Relaxed structures: GaGeTe on WTe2

In the stack, the two sheets are strained by up to about 3% to share a cell.

The stack (Ga6Ge6Te14W4), relaxed in r2SCAN+rVV10:
30
Lattice="7.0487 0 0 -3.5244 6.1044 0 0 0 29.6976" pbc="T T F"
Te 0 2.035 6.993
Te 3.524 2.035 6.994
Te -1.762 5.087 6.993
Te 1.762 5.087 6.993
W 0 0 8.798
W 3.525 0 8.799
W -1.762 3.053 8.799
W 1.762 3.051 8.8
Te -0.003 2.035 10.607
Te 3.525 2.035 10.609
Te -1.761 5.091 10.602
Te 1.763 5.083 10.605
Te 5.008 0.174 14.528
Te 1.488 2.206 14.526
Te -2.041 4.235 14.53
Ga 0.31 0.17 15.783
Ga 3.834 2.206 15.787
Ga 0.31 4.238 15.783
Ge 0.31 0.17 18.215
Ge 3.834 2.204 18.214
Ge 0.31 4.24 18.215
Ge 2.66 0.171 19.009
Ge -0.866 2.205 19.009
Ge 2.66 4.239 19.009
Ga 2.659 0.169 21.44
Ga -0.864 2.205 21.44
Ga 2.659 4.241 21.44
Te 5.009 0.17 22.695
Te 1.485 2.205 22.694
Te -2.04 4.239 22.694
